Relaxed point defects in BaBiO3 (P21/c)

Each is one defect in a periodic cell, named by the atoms that it adds and removes. Nearby atoms may have rearranged, and its site needn't be the most stable one. Unless it was free, the lattice is the bulk crystal's, which may come from another functional.

One Ba vacancy (Ba15Bi16O48, charge -2), loosely relaxed in r2SCAN:
79
Lattice="-6.1705 6.1545 8.6741 6.1705 6.1545 -8.6741 -6.2286 6.1545 -8.7002" pbc="T T T"
O -1.725 13.871 -13.488
O -1.582 10.617 -13.427
Bi -0.14 12.322 -13.002
O -2.671 9.038 -10.967
Ba 0.004 9.331 -10.855
O -0.226 12.275 -10.769
O -4.805 7.716 -9.018
O 1.352 7.735 -9.005
O -4.979 13.997 -8.889
Bi -3.109 9.292 -8.757
O -4.848 10.728 -8.849
Bi -3.117 15.287 -8.752
Bi -6.21 6.15 -8.69
Bi -0.043 6.155 -8.682
Bi -0.04 12.315 -8.677
O -1.603 7.587 -8.382
O 4.629 7.576 -8.388
O -1.391 10.712 -8.307
O -1.521 13.772 -8.238
O -5.811 6.197 -6.589
O 0.384 6.179 -6.589
Ba -6.222 9.202 -6.596
O -5.793 12.355 -6.594
Ba -6.227 15.309 -6.566
Ba -3.091 6.075 -6.521
Ba 3.11 6.075 -6.502
Ba -0.04 9.132 -6.505
O -3.495 9.262 -6.459
O 2.66 9.296 -6.451
Ba -3.073 12.234 -6.514
O -3.51 15.408 -6.469
O -1.582 4.542 -4.669
O -1.732 7.608 -4.663
O -1.545 10.631 -4.659
O -7.741 10.666 -4.728
O -7.884 13.81 -4.713
O -1.712 13.82 -4.634
Bi -3.114 3.097 -4.369
Bi -3.11 9.207 -4.364
Bi -6.219 12.308 -4.372
Bi -9.304 15.375 -4.356
Bi 0.047 6.159 -4.279
O 1.53 4.476 -4.196
O 1.386 7.981 -4.177
O -4.548 4.645 -4.086
O -4.695 7.817 -4.056
O -4.487 10.812 -4.044
O -4.657 13.966 -4.029
O -2.696 3.074 -2.271
O -2.685 9.176 -2.271
O -8.864 9.401 -2.308
Ba 0.041 3.131 -2.171
Ba -3.22 6.205 -2.207
Ba -6.152 9.296 -2.176
Ba 0.039 9.305 -2.166
Ba -9.32 12.334 -2.183
Ba -3.141 12.382 -2.181
O -0.495 6.101 -2.073
O -6.597 12.241 -2.106
O -0.422 12.229 -2.083
O -4.629 4.721 -0.272
O -4.799 7.759 -0.294
O -10.83 10.87 -0.303
O -4.639 10.894 -0.311
Bi -3.103 3.093 0.005
Bi -0.005 6.15 -0.002
Bi -3.094 9.213 0.006
O -1.465 4.605 0.343
O -1.596 7.548 0.328
O -7.614 10.721 0.288
O -1.394 10.736 0.331
O -5.761 6.186 2.092
Ba -3.066 6.087 2.187
Ba -6.205 9.224 2.194
O -3.48 9.209 2.227
Bi -3.079 3.083 4.324
Bi -6.159 6.151 4.329
O -4.446 4.713 4.62
O -4.594 7.739 4.669

One Bi vacancy (Ba16Bi15O48, charge +1), loosely relaxed in r2SCAN:
79
Lattice="-6.1705 6.1545 8.6741 6.1705 6.1545 -8.6741 -6.2286 6.1545 -8.7002" pbc="T T T"
O -1.658 10.623 -13.219
O -1.769 13.907 -13.221
Ba -2.896 12.319 -11.078
Ba -0.016 9.482 -11.016
O -2.798 9.146 -10.924
O -0.202 12.309 -10.677
O -4.833 7.719 -8.985
O -4.703 10.859 -8.982
O -4.753 16.972 -8.996
O 1.488 7.78 -8.95
O -4.808 13.887 -8.844
Bi -0.018 6.152 -8.677
Bi -3.13 9.23 -8.695
Bi 3.07 9.231 -8.681
Bi -3.129 15.385 -8.693
O -1.557 7.604 -8.406
O 4.507 7.64 -8.446
O -1.426 10.742 -8.403
O -6.058 6.149 -6.711
O 0.385 6.12 -6.58
Ba -0.056 9.142 -6.534
O -3.462 9.319 -6.464
O 2.742 9.308 -6.532
O -5.973 12.289 -6.531
Ba -3.157 12.284 -6.55
O -3.411 15.383 -6.471
Ba 3.303 6.114 -6.357
Ba -6.245 8.975 -6.375
Ba -6.218 15.558 -6.401
Ba -3.363 6.147 -6.312
O -1.504 4.438 -4.565
O -1.678 7.703 -4.627
O -7.724 10.738 -4.565
O -1.594 10.708 -4.571
O -7.83 13.77 -4.605
O -1.734 13.754 -4.576
Bi -3.119 9.248 -4.353
Bi -6.215 12.309 -4.358
Bi -9.31 15.367 -4.36
Bi -3.1 15.363 -4.351
Bi -0.016 6.154 -4.344
Bi -0.016 12.308 -4.344
O -4.489 4.555 -4.166
O -4.603 7.84 -4.169
O 1.646 4.603 -4.061
O 1.472 7.87 -4.122
O -4.601 10.844 -4.109
O -4.705 13.878 -4.148
Ba -3.334 6.2 -2.329
Ba -6.213 9.054 -2.308
O -2.773 3.001 -2.156
Ba 0.026 3.161 -2.151
O -9.021 9.236 -2.242
O -2.771 9.25 -2.158
Ba -9.273 12.338 -2.162
O -6.457 12.325 -2.184
Ba -3.165 12.337 -2.176
O -0.416 6.185 -2.108
Ba 0.018 9.205 -2.132
O -0.392 12.289 -2.124
O -4.605 10.742 -0.288
O -4.539 4.666 -0.242
O -4.615 7.715 -0.22
Bi -6.179 6.148 0.033
Bi -0.014 6.157 -0.011
Bi -3.101 9.23 -0.007
Bi -0.022 12.316 -0.046
O -7.622 10.73 0.13
O -1.587 10.747 0.207
O -1.52 4.527 0.261
O -7.678 7.643 0.282
O -1.596 7.721 0.274
O -5.809 6.17 2.11
O -3.431 9.215 2.145
Ba -6.221 9.252 2.116
Ba -3.035 6.129 2.16
Bi -3.103 3.097 4.338
O -4.466 4.708 4.563
O -4.608 7.754 4.557

One Bi vacancy (Ba16Bi15O48, charge +3), loosely relaxed in r2SCAN:
79
Lattice="-6.1705 6.1545 8.6741 6.1705 6.1545 -8.6741 -6.2286 6.1545 -8.7002" pbc="T T T"
O -1.701 10.644 -13.157
O -1.736 13.948 -13.149
Ba -0.026 9.455 -11.005
Ba -2.931 12.303 -11.026
O -2.826 9.196 -10.821
O -0.199 12.306 -10.676
O -4.687 7.701 -8.952
O -4.718 16.886 -8.953
O 1.52 7.76 -8.915
O -4.615 10.757 -8.924
O -4.586 13.831 -8.904
Bi -3.128 9.231 -8.693
Bi 3.07 9.23 -8.682
Bi -3.13 15.384 -8.691
O -1.648 7.702 -8.463
O 4.572 7.688 -8.469
O -1.574 10.761 -8.436
O -6.056 6.157 -6.712
O 0.287 6.136 -6.557
O -3.438 9.268 -6.566
O -3.424 15.359 -6.564
Ba -0.037 9.168 -6.547
O 2.773 9.272 -6.527
O -6.001 12.288 -6.527
Ba -3.171 12.306 -6.548
Ba -3.323 6.158 -6.357
Ba -6.24 9.006 -6.374
Ba -6.24 15.603 -6.37
Ba 3.299 6.157 -6.34
O -1.556 4.49 -4.576
O -1.609 7.764 -4.613
O -1.638 10.75 -4.576
O -1.688 13.806 -4.582
O -7.779 10.769 -4.53
O -7.811 13.821 -4.533
Bi -3.103 9.244 -4.36
Bi -6.216 12.308 -4.359
Bi -3.096 15.362 -4.362
Bi -0.017 6.154 -4.344
O -4.525 4.51 -4.236
O -4.56 7.817 -4.23
O -4.617 10.798 -4.182
O -4.652 13.848 -4.184
O 1.58 4.546 -4.076
O 1.525 7.819 -4.111
Ba -3.324 6.154 -2.352
Ba -6.193 9.013 -2.351
O -2.806 3.037 -2.162
O -2.798 9.258 -2.162
Ba -9.255 12.316 -2.17
O -6.427 12.328 -2.189
Ba -3.167 12.313 -2.168
Ba 0.001 3.136 -2.149
O -0.315 6.168 -2.131
Ba 0.005 9.173 -2.136
O -9.01 9.261 -2.147
O -0.314 12.32 -2.112
O -4.675 10.672 -0.25
O -4.6 4.621 -0.22
O -4.568 7.651 -0.195
Bi -6.19 6.147 0.02
Bi -0.004 6.157 -0.002
Bi -3.1 9.232 -0.006
Bi -6.199 12.307 -0.013
Bi -0.014 12.313 -0.034
O -1.55 4.546 0.228
O -7.71 7.731 0.239
O -1.53 7.788 0.238
O -7.845 10.784 0.188
O -1.634 10.811 0.183
O -5.885 6.137 2.097
O -3.408 9.206 2.149
Ba -6.215 9.283 2.129
Ba -3.031 6.153 2.16
Bi -3.101 3.1 4.348
Bi -6.187 6.155 4.329
Bi -3.099 9.215 4.347
O -4.515 4.653 4.567
O -4.564 7.711 4.562

One Bi vacancy (Ba16Bi15O48, charge -1), loosely relaxed in r2SCAN:
79
Lattice="-6.1705 6.1545 8.6741 6.1705 6.1545 -8.6741 -6.2286 6.1545 -8.7002" pbc="T T T"
O -1.637 10.592 -13.212
O -1.795 13.893 -13.223
Ba 0 9.55 -11.037
Ba -2.952 12.35 -11.042
O -2.766 9.145 -10.912
O -0.314 12.341 -10.693
O 1.294 7.799 -9.05
O -4.849 7.74 -9.017
O -4.616 10.943 -9.023
O -4.821 13.902 -8.917
Bi -0.023 6.16 -8.69
Bi -3.131 9.231 -8.693
Bi 3.069 9.232 -8.68
Bi -3.13 15.386 -8.694
O -1.644 7.518 -8.366
O 4.553 7.532 -8.392
O -1.412 10.723 -8.371
O -1.576 13.76 -8.344
O -5.946 6.122 -6.696
O 0.442 6.172 -6.599
Ba -0.067 9.128 -6.552
Ba -3.139 12.27 -6.56
O -3.494 9.315 -6.476
O -5.897 12.41 -6.514
O -3.461 15.367 -6.479
O 2.683 9.345 -6.43
Ba -6.217 15.54 -6.409
Ba -3.307 6.111 -6.348
Ba 3.357 6.058 -6.342
Ba -6.26 8.913 -6.349
O -1.49 4.432 -4.654
O -1.697 7.683 -4.659
O -1.563 10.697 -4.658
O -1.732 13.745 -4.658
O -7.687 10.721 -4.606
O -7.845 13.727 -4.583
Bi -3.113 9.256 -4.374
Bi -6.214 12.308 -4.357
Bi -0.016 6.153 -4.344
Bi 3.054 9.253 -4.324
Bi -0.015 12.307 -4.344
Bi -9.318 15.361 -4.34
O -4.465 4.569 -4.165
O -4.623 7.87 -4.176
O -4.584 10.89 -4.13
O -4.745 13.897 -4.106
O 1.665 4.622 -4.029
O 1.458 7.875 -4.035
O -2.715 2.963 -2.257
Ba -3.388 6.248 -2.347
Ba -6.214 9.078 -2.307
O -8.97 9.247 -2.234
O -2.772 9.3 -2.241
O -6.532 12.207 -2.2
Ba -9.292 12.345 -2.152
Ba -3.188 12.359 -2.16
Ba 0.036 3.18 -2.137
O -0.473 6.136 -2.089
Ba 0.009 9.25 -2.107
O -0.429 12.264 -2.118
O -10.853 10.857 -0.369
O -4.584 4.774 -0.297
O -4.79 7.78 -0.261
O -4.641 10.848 -0.292
Bi -0.008 6.148 0.002
Bi -6.183 6.164 0.012
Bi -3.1 9.231 -0.007
Bi -0.019 12.297 -0.027
O -7.607 10.713 0.202
O -1.411 10.681 0.247
O -1.559 7.615 0.281
O -1.325 4.509 0.363
Ba -3.014 6.102 2.147
O -5.773 6.2 2.103
Ba -6.211 9.215 2.094
O -3.429 9.161 2.227
Bi -9.256 9.209 4.311
O -4.47 4.717 4.646
O -4.637 7.762 4.643

One Bi vacancy (Ba16Bi15O48, charge -3), relaxed in r2SCAN:
79
Lattice="-6.1705 6.1545 8.6741 6.1705 6.1545 -8.6741 -6.2286 6.1545 -8.7002" pbc="T T T"
O -1.373 10.636 -13.29
O -1.708 13.631 -13.318
Bi -0.056 12.295 -12.996
Ba -0.024 9.292 -10.891
O -0.518 12.247 -10.922
Ba -3.227 12.416 -10.886
O -2.73 9.209 -10.776
O 1.399 7.915 -9.002
O -4.474 10.882 -8.971
O -4.732 14.009 -9.001
O -4.65 7.886 -8.886
Bi -0.028 6.153 -8.686
Bi 3.041 9.243 -8.681
Bi -3.121 9.253 -8.671
Bi -6.227 12.308 -8.7
Bi -0.029 12.307 -8.687
O 4.358 7.674 -8.457
O -1.784 13.734 -8.353
O -1.737 7.649 -8.347
O -1.52 10.62 -8.336
Ba -3.312 6.082 -6.695
Ba -6.271 8.862 -6.713
Ba -6.231 15.481 -6.655
Ba 3.315 6.013 -6.643
O -3.548 9.322 -6.577
O 2.623 9.327 -6.582
O -3.523 15.424 -6.593
Ba -0.064 9.086 -6.481
Ba -3.133 12.221 -6.493
O -5.925 6.133 -6.358
O 0.493 6.223 -6.436
O -5.802 12.446 -6.439
O -1.336 4.509 -4.663
O -1.683 7.453 -4.728
O -7.479 10.616 -4.733
O -1.351 10.688 -4.673
O -7.839 13.663 -4.654
O -1.616 13.685 -4.725
Bi -0.014 6.155 -4.35
Bi -3.112 3.078 -4.35
Bi 3.086 3.08 -4.337
Bi -3.113 9.228 -4.348
Bi 3.083 9.232 -4.335
Bi -6.211 12.306 -4.349
O 1.633 4.818 -4.061
O -4.614 4.777 -3.974
O -4.876 7.775 -4.018
O 1.239 7.856 -3.964
O -4.554 10.998 -3.969
O -4.874 13.942 -4.032
O -0.418 6.007 -2.26
O -6.721 12.249 -2.265
O -0.308 12.341 -2.339
Ba -3.091 6.236 -2.204
Ba -6.166 9.375 -2.214
O -2.708 3.039 -2.106
O -8.853 9.134 -2.116
O -2.674 9.132 -2.119
Ba -9.537 12.449 -2.056
Ba -0.002 2.97 -2.033
Ba 0.045 9.612 -1.982
Ba -2.926 12.383 -2.012
O -4.704 7.84 -0.358
O -4.488 10.813 -0.356
O -4.449 4.726 -0.347
O -10.578 10.795 -0.244
Bi -9.269 9.221 -0.017
Bi -3.105 9.209 -0.027
O -1.574 10.574 0.191
O -1.5 4.46 0.302
O -1.75 7.581 0.278
O -7.622 10.543 0.301
O -3.497 9.252 2.079
Ba -3.003 6.05 2.189
O -5.713 6.214 2.226
Ba -6.2 9.166 2.188
Bi -6.172 6.168 4.3
O -4.518 4.838 4.625
O -4.855 7.829 4.59

One Bi vacancy (Ba16Bi15O48, charge -5), loosely relaxed in r2SCAN:
79
Lattice="-6.1705 6.1545 8.6741 6.1705 6.1545 -8.6741 -6.2286 6.1545 -8.7002" pbc="T T T"
O -1.877 13.815 -13.283
O -1.595 10.542 -13.237
Ba 0.027 9.639 -11.022
Ba -2.951 12.434 -11.008
O -2.661 9.048 -10.928
O -0.33 12.343 -10.695
O -4.336 10.984 -9.155
O 1.126 7.882 -9.147
O -4.829 14.061 -9.104
O -4.957 7.83 -8.987
Bi -3.119 9.24 -8.711
Bi 3.084 9.213 -8.659
Bi -6.22 12.306 -8.709
O 4.404 7.369 -8.406
O -1.293 10.628 -8.381
O -1.663 13.64 -8.322
O -1.732 7.355 -8.234
O -5.954 6.132 -6.673
O 0.571 6.229 -6.655
Ba -0.089 9.032 -6.578
Ba -3.136 12.206 -6.559
O -3.569 9.376 -6.467
O -5.754 12.563 -6.479
Ba -3.325 6.06 -6.363
O 2.561 9.296 -6.422
Ba -6.231 15.44 -6.402
O -3.539 15.418 -6.437
Ba 3.303 5.993 -6.347
Ba -6.276 8.824 -6.34
O -1.431 4.376 -4.718
O -1.748 7.642 -4.74
O -7.709 10.608 -4.716
O -1.495 10.617 -4.716
O -8.01 13.709 -4.68
O -1.793 13.709 -4.708
Bi -3.111 9.265 -4.379
Bi -6.211 12.332 -4.359
Bi -0.026 6.15 -4.345
Bi 3.052 9.25 -4.336
Bi -9.327 15.358 -4.329
O -4.369 4.661 -4.101
O -4.653 7.907 -4.149
O 1.418 7.923 -3.962
O -4.462 10.894 -4.041
O -4.73 14.035 -3.968
O 1.731 4.682 -3.92
O -2.604 2.978 -2.255
O -0.616 6.063 -2.25
Ba -3.319 6.331 -2.314
O -8.871 9.249 -2.27
Ba -6.183 9.223 -2.282
O -2.691 9.188 -2.275
Ba -9.31 12.408 -2.161
Ba -3.194 12.45 -2.164
Ba 0.05 3.273 -2.113
Ba 0.004 9.313 -2.134
O -6.707 12.125 -2.081
O -0.475 12.213 -2.116
O -4.552 11.015 -0.413
O -4.475 4.889 -0.3
O -4.924 7.884 -0.265
O -10.739 10.994 -0.344
Bi -6.174 6.167 0.016
Bi -9.306 9.239 -0.029
Bi -3.106 9.233 0.006
Bi -6.205 12.303 -0.022
Bi -0.024 12.294 -0.023
O -1.81 7.503 0.28
O -7.442 10.61 0.338
O -1.27 10.573 0.253
O -1.315 4.261 0.455
Ba -2.996 6.003 2.125
O -5.705 6.233 2.093
Ba -6.216 9.138 2.12
O -3.533 9.319 2.273
Bi -6.186 6.155 4.331
Bi -9.248 9.218 4.333
O -4.429 4.747 4.696
O -4.727 7.864 4.719

One O vacancy (Ba16Bi16O47, charge +2), loosely relaxed in r2SCAN:
79
Lattice="-6.1705 6.1545 8.6741 6.1705 6.1545 -8.6741 -6.2286 6.1545 -8.7002" pbc="T T T"
O -1.641 10.715 -13.382
Bi -3.094 15.286 -13.026
O -2.785 9.277 -10.923
Ba -0.008 9.296 -10.866
Ba -3.24 12.274 -10.781
O -0.459 12.291 -10.785
O -4.815 7.733 -9.007
O 1.413 7.723 -9
O -4.792 13.837 -8.961
O -4.748 10.808 -8.845
Bi -6.222 6.156 -8.697
Bi -0.021 6.171 -8.701
Bi -3.119 9.223 -8.704
Bi 3.056 9.242 -8.673
Bi -0.037 12.314 -8.692
Bi -3.118 15.367 -8.703
O -1.591 7.596 -8.52
O 4.633 7.623 -8.389
O -1.481 10.762 -8.39
O -1.555 13.781 -8.348
Ba 3.018 6.037 -6.632
O -5.813 6.222 -6.601
O 0.293 6.252 -6.599
O 2.726 9.199 -6.552
Ba -6.147 9.263 -6.626
Ba -3.077 6.111 -6.518
O -3.415 9.224 -6.472
Ba -0.038 9.198 -6.528
Ba -3.065 12.273 -6.492
O -5.857 12.366 -6.512
Ba -6.236 15.376 -6.521
O -3.473 15.386 -6.487
O -1.588 4.526 -4.664
O -7.545 10.749 -4.604
O -1.526 10.655 -4.615
O -7.793 13.794 -4.576
O -1.648 13.789 -4.563
O -1.742 7.622 -4.538
Bi -6.266 6.214 -4.37
Bi -6.191 12.317 -4.365
Bi -9.306 15.381 -4.36
Bi -0.028 6.157 -4.324
Bi -3.122 9.234 -4.349
Bi 0.004 12.285 -4.343
O 1.623 4.599 -4.112
O -4.754 4.778 -4.134
O -4.767 7.88 -4.058
O -4.533 10.924 -4.143
O -4.801 13.9 -4.117
O 1.487 7.752 -3.962
O -2.883 3.1 -2.231
Ba -0.013 3.08 -2.188
Ba -3.181 6.192 -2.228
O -8.874 9.125 -2.154
O -2.798 9.302 -2.239
Ba 0.029 9.275 -2.173
Ba -9.309 12.317 -2.214
O -6.494 12.267 -2.202
Ba -3.117 12.355 -2.198
O -0.395 6.045 -2.067
Ba -6.138 9.331 -2.109
O -0.368 12.28 -2.099
O -4.675 4.694 -0.304
O -4.766 7.712 -0.321
O -10.852 10.854 -0.318
O -4.624 10.886 -0.199
Bi -0.026 6.153 0.022
Bi -3.088 9.205 -0.003
O -7.602 10.733 0.205
O -1.52 7.621 0.311
O -1.43 10.764 0.315
O -1.466 4.604 0.352
O -5.822 6.163 2.083
Ba -3.069 6.094 2.237
Ba -6.227 9.184 2.169
O -3.439 9.162 2.232
Bi -9.288 9.235 4.297
O -4.372 4.579 4.584
O -4.558 7.719 4.633

One O vacancy (Ba16Bi16O47, charge +4), loosely relaxed in r2SCAN:
79
Lattice="-6.1705 6.1545 8.6741 6.1705 6.1545 -8.6741 -6.2286 6.1545 -8.7002" pbc="T T T"
O -1.67 10.739 -13.352
O -1.651 13.896 -13.358
O -0.401 12.308 -10.956
O -2.869 9.245 -10.938
Ba -0.037 9.249 -10.852
Ba -3.174 12.324 -10.877
O 1.379 7.716 -8.94
O -4.763 7.772 -8.86
O -4.666 10.866 -8.923
O -4.783 13.871 -8.894
Bi -3.149 9.233 -8.704
Bi 3.077 9.222 -8.675
Bi -3.137 15.39 -8.696
O -1.557 7.609 -8.458
O -1.446 10.772 -8.504
O -1.513 13.776 -8.492
O 4.567 7.659 -8.335
Ba -6.241 9.351 -6.565
O -5.975 12.308 -6.571
Ba -2.975 6.129 -6.53
Ba 3.029 6.142 -6.496
O 0.277 6.191 -6.547
Ba -0.045 9.239 -6.55
O -3.384 9.261 -6.455
O 2.717 9.366 -6.456
Ba -3.103 12.296 -6.534
Ba -6.235 15.237 -6.543
O -3.375 15.315 -6.457
O -1.562 4.578 -4.576
O -1.557 7.738 -4.559
O -7.84 10.79 -4.568
O -1.534 10.827 -4.617
O -7.825 13.84 -4.559
O -1.519 13.798 -4.595
Bi -6.214 6.156 -4.358
Bi -0.009 6.157 -4.352
Bi -3.107 9.236 -4.332
Bi -6.227 12.306 -4.34
Bi -3.109 15.377 -4.339
O -4.625 10.752 -4.155
O -4.616 13.85 -4.154
O -4.572 4.595 -4.104
O 1.526 4.581 -4.147
O -4.568 7.706 -4.068
O 1.542 7.715 -4.133
O 1.47 10.803 -4.042
O -9.038 9.234 -2.262
O -2.762 3.01 -2.233
Ba 0.02 3.111 -2.157
Ba -3.115 6.161 -2.191
Ba -6.196 9.243 -2.162
Ba 0.016 9.221 -2.165
O -2.76 9.316 -2.23
Ba -9.318 12.323 -2.185
O -6.53 12.282 -2.155
Ba -3.171 12.322 -2.198
O -0.387 12.278 -2.176
O -0.281 6.16 -2.141
O -4.708 4.677 -0.304
O -4.766 7.686 -0.298
O -4.689 10.846 -0.241
O -10.786 10.835 -0.108
Bi -0.034 12.312 -0.056
Bi -6.19 6.155 -0.04
Bi -0.003 6.154 -0.015
Bi -3.081 9.236 0.009
Bi -6.199 12.308 -0.015
O -1.46 4.602 0.185
O -1.553 7.61 0.22
O -7.625 10.76 0.253
O -1.488 10.704 0.366
Ba -6.214 9.187 2.128
Ba -3.068 6.141 2.155
O -5.849 6.155 2.181
O -3.456 9.094 2.225
Bi -3.091 3.082 4.319
Bi -6.182 6.151 4.322
Bi -3.09 9.228 4.317
O -4.688 7.642 4.641

One O vacancy (Ba16Bi16O47, charge -2), loosely relaxed in r2SCAN:
79
Lattice="-6.1705 6.1545 8.6741 6.1705 6.1545 -8.6741 -6.2286 6.1545 -8.7002" pbc="T T T"
O -1.592 10.698 -13.422
Bi -3.068 15.259 -13.046
O -2.678 9.278 -10.936
Ba 0.016 9.383 -10.887
Ba -3.221 12.344 -10.755
O -0.473 12.261 -10.811
O -4.886 7.885 -9.095
O 1.326 7.893 -9.042
O -4.905 13.957 -9
O -4.631 10.941 -8.929
Bi -6.22 6.154 -8.7
Bi -0.034 6.156 -8.691
Bi -3.127 9.207 -8.711
Bi 3.035 9.241 -8.682
Bi -0.039 12.314 -8.688
O -1.816 7.483 -8.421
O 4.456 7.536 -8.432
O -1.374 10.648 -8.408
O -1.742 13.617 -8.33
Ba -6.143 9.23 -6.659
Ba 3.046 5.991 -6.648
O -5.786 12.37 -6.595
Ba -3.093 6.031 -6.522
O 0.377 6.274 -6.5
O -5.792 6.369 -6.534
Ba -0.052 9.115 -6.536
O 2.637 9.23 -6.531
O -3.486 9.262 -6.453
Ba -3.083 12.189 -6.484
Ba -6.232 15.271 -6.496
O -3.513 15.413 -6.502
O -1.491 4.476 -4.658
O -7.541 10.547 -4.749
O -1.449 10.575 -4.684
O -7.929 13.795 -4.661
O -1.781 7.556 -4.616
O -1.703 13.726 -4.609
Bi -6.269 6.257 -4.37
Bi -6.225 12.278 -4.358
Bi -3.131 15.389 -4.371
Bi 3.083 3.098 -4.341
Bi -0.009 6.172 -4.329
Bi -3.106 9.223 -4.34
Bi -0.001 12.27 -4.336
O -4.731 4.84 -4.111
O -4.447 10.899 -4.087
O -4.797 14.015 -4.071
O 1.693 4.689 -4.011
O -4.772 7.885 -3.966
O 1.347 7.851 -3.924
O -2.779 3.17 -2.232
Ba -0.027 3.184 -2.193
Ba -3.167 6.245 -2.2
O -8.799 9.002 -2.172
O -2.687 9.186 -2.241
Ba 0.053 9.342 -2.155
O -6.627 12.171 -2.188
O -0.431 12.186 -2.155
Ba -9.337 12.42 -2.198
Ba -3.137 12.451 -2.197
O -0.433 6.067 -2.085
Ba -6.126 9.388 -2.112
O -4.526 4.83 -0.316
O -4.886 7.837 -0.28
O -10.663 10.936 -0.324
O -4.368 11.012 -0.265
Bi -0.023 6.165 0.016
Bi -9.27 9.214 -0.032
Bi -3.079 9.225 0.008
O -1.36 4.51 0.319
O -7.532 10.529 0.306
O -1.661 7.467 0.373
O -1.345 10.583 0.396
O -5.783 6.187 2.101
Ba -3.074 5.998 2.215
Ba -6.254 9.091 2.19
O -3.566 9.276 2.236
O -4.274 4.614 4.643
O -4.655 7.827 4.675

One O vacancy (Ba16Bi16O47, charge -4), loosely relaxed in r2SCAN:
79
Lattice="-6.1705 6.1545 8.6741 6.1705 6.1545 -8.6741 -6.2286 6.1545 -8.7002" pbc="T T T"
O -1.512 10.773 -13.538
Bi -3.057 15.235 -13.058
O -2.631 9.219 -10.855
Ba 0.027 9.41 -10.874
O -0.536 12.228 -10.831
Ba -3.237 12.373 -10.727
O -4.873 7.885 -9.073
O 1.304 7.893 -9.032
O -4.845 14.03 -9.036
O -4.547 10.896 -8.916
Bi -6.218 6.154 -8.697
Bi -3.1 9.209 -8.713
Bi 3.048 9.233 -8.676
Bi -0.041 12.319 -8.694
O 4.43 7.516 -8.416
O -1.779 7.468 -8.339
O -1.382 10.619 -8.328
O -1.779 13.638 -8.331
Ba 3.045 5.966 -6.658
Ba -6.11 9.228 -6.666
O -3.542 15.471 -6.555
Ba -3.098 6.023 -6.515
O 0.373 6.238 -6.499
O -5.749 6.405 -6.539
Ba -0.069 9.075 -6.512
O 2.59 9.219 -6.529
Ba -3.061 12.14 -6.488
O -5.724 12.321 -6.532
Ba -6.257 15.253 -6.487
O -3.488 9.256 -6.443
O -7.513 10.482 -4.754
O -1.41 4.47 -4.68
O -1.789 7.543 -4.673
O -1.438 10.523 -4.684
O -7.928 13.645 -4.727
O -1.728 13.676 -4.629
Bi -6.306 6.27 -4.388
Bi -6.223 12.283 -4.37
Bi -3.141 15.395 -4.369
Bi 3.074 3.104 -4.349
Bi -0.016 6.162 -4.316
Bi -3.085 9.212 -4.326
O -4.739 4.889 -4.099
O -4.738 7.913 -3.952
O -4.397 10.875 -4.04
O -4.866 14.038 -4.022
O 1.664 4.81 -3.915
O 1.29 7.889 -3.95
O -2.729 3.111 -2.184
Ba -0.007 3.214 -2.17
O -0.498 6.12 -2.177
Ba -3.195 6.269 -2.213
O -8.788 9.035 -2.176
O -2.612 9.132 -2.239
Ba 0.064 9.376 -2.17
O -6.644 12.184 -2.157
O -0.454 12.16 -2.156
Ba -9.337 12.453 -2.225
Ba -3.131 12.479 -2.209
Ba -6.124 9.414 -2.147
O -4.874 7.857 -0.39
O -10.62 10.968 -0.35
O -4.391 11.043 -0.36
O -4.508 4.799 -0.329
Bi -0.036 6.183 0.021
Bi -9.282 9.223 -0.041
Bi -3.101 9.212 0.014
Bi -6.202 12.304 -0.019
O -1.415 4.453 0.349
O -7.508 10.521 0.292
O -1.331 10.574 0.379
O -1.749 7.505 0.473
O -5.754 6.238 2.114
Ba -3.06 5.932 2.229
Ba -6.286 9.074 2.18
O -3.654 9.373 2.156
Bi -6.163 6.137 4.341
O -4.224 4.619 4.644
O -4.792 7.824 4.76

One interstitial Ba atom (Ba17Bi16O48, charge +2), loosely relaxed in r2SCAN:
81
Lattice="-6.1705 6.1545 8.6741 6.1705 6.1545 -8.6741 -6.2286 6.1545 -8.7002" pbc="T T T"
O -1.645 10.697 -13.402
O -1.862 13.649 -13.235
Bi -0.09 12.309 -13.016
O -2.76 9.337 -10.952
Ba -3.151 12.351 -10.943
Ba -0.029 9.286 -10.79
O -0.451 12.088 -10.786
O -4.99 7.862 -9.097
O -4.64 10.927 -9.088
O -4.846 13.885 -9.118
Bi -3.319 9.227 -8.828
O -1.985 7.122 -8.651
Bi -3.152 15.303 -8.734
O 1.032 7.888 -8.597
O 4.511 7.5 -8.49
O -1.725 13.623 -8.475
O -1.215 10.677 -8.208
O -5.916 12.348 -6.67
O 0.064 5.929 -6.617
O -5.916 6.246 -6.626
Ba -1.164 8.292 -6.633
Ba -3.31 5.742 -6.537
Ba 2.993 6.127 -6.518
Ba -6.325 9.134 -6.529
Ba -3.072 12.165 -6.513
Ba -6.292 15.363 -6.546
O -3.614 9.204 -6.423
Ba 0.924 10.24 -6.436
O -3.507 15.314 -6.43
O -1.451 10.386 -4.764
O -1.512 4.399 -4.595
O -1.771 13.728 -4.563
O -7.901 13.856 -4.55
O -2.105 7.375 -4.467
O 1.406 8.012 -4.44
O -7.564 10.555 -4.382
Bi -6.151 12.33 -4.355
Bi 3.061 3.11 -4.343
Bi -0.073 6.112 -4.329
Bi -9.213 9.224 -4.331
Bi -3.218 9.228 -4.298
Bi -3.138 15.349 -4.336
O -4.516 4.641 -4.164
O 1.639 4.693 -4.12
O -4.386 10.97 -4.093
O -4.882 7.957 -3.995
O -4.685 13.977 -3.955
O -9.019 9.051 -2.253
O -2.709 9.32 -2.25
O -2.776 3.062 -2.246
Ba -0.06 3.22 -2.213
Ba -3.184 6.238 -2.211
Ba 0.011 9.319 -2.248
Ba -6.239 9.374 -2.182
Ba -9.289 12.373 -2.234
O -6.451 12.354 -2.161
Ba -3.132 12.381 -2.159
O -0.409 6.12 -2.137
O -0.421 12.188 -2.125
O -4.88 7.824 -0.485
O -10.831 10.931 -0.259
O -4.541 11.012 -0.275
O -4.488 4.906 -0.171
Bi -3.02 3.098 -0.054
Bi -6.198 6.233 -0.06
Bi 0.006 6.175 -0.064
Bi -3.116 9.265 -0.053
Bi -6.259 12.225 -0.068
O -7.478 10.493 0.049
Bi -0.037 12.308 -0.024
O -1.346 4.527 0.157
O -1.549 7.61 0.204
O -1.399 10.701 0.286
O -5.684 6.555 2.027
Ba -6.228 9.208 2.115
O -2.88 3.253 2.243
Ba -2.79 6.323 2.154
O -3.461 9.157 2.245
Bi -6.189 6.289 4.409
O -4.287 4.766 4.55
O -4.698 7.862 4.769
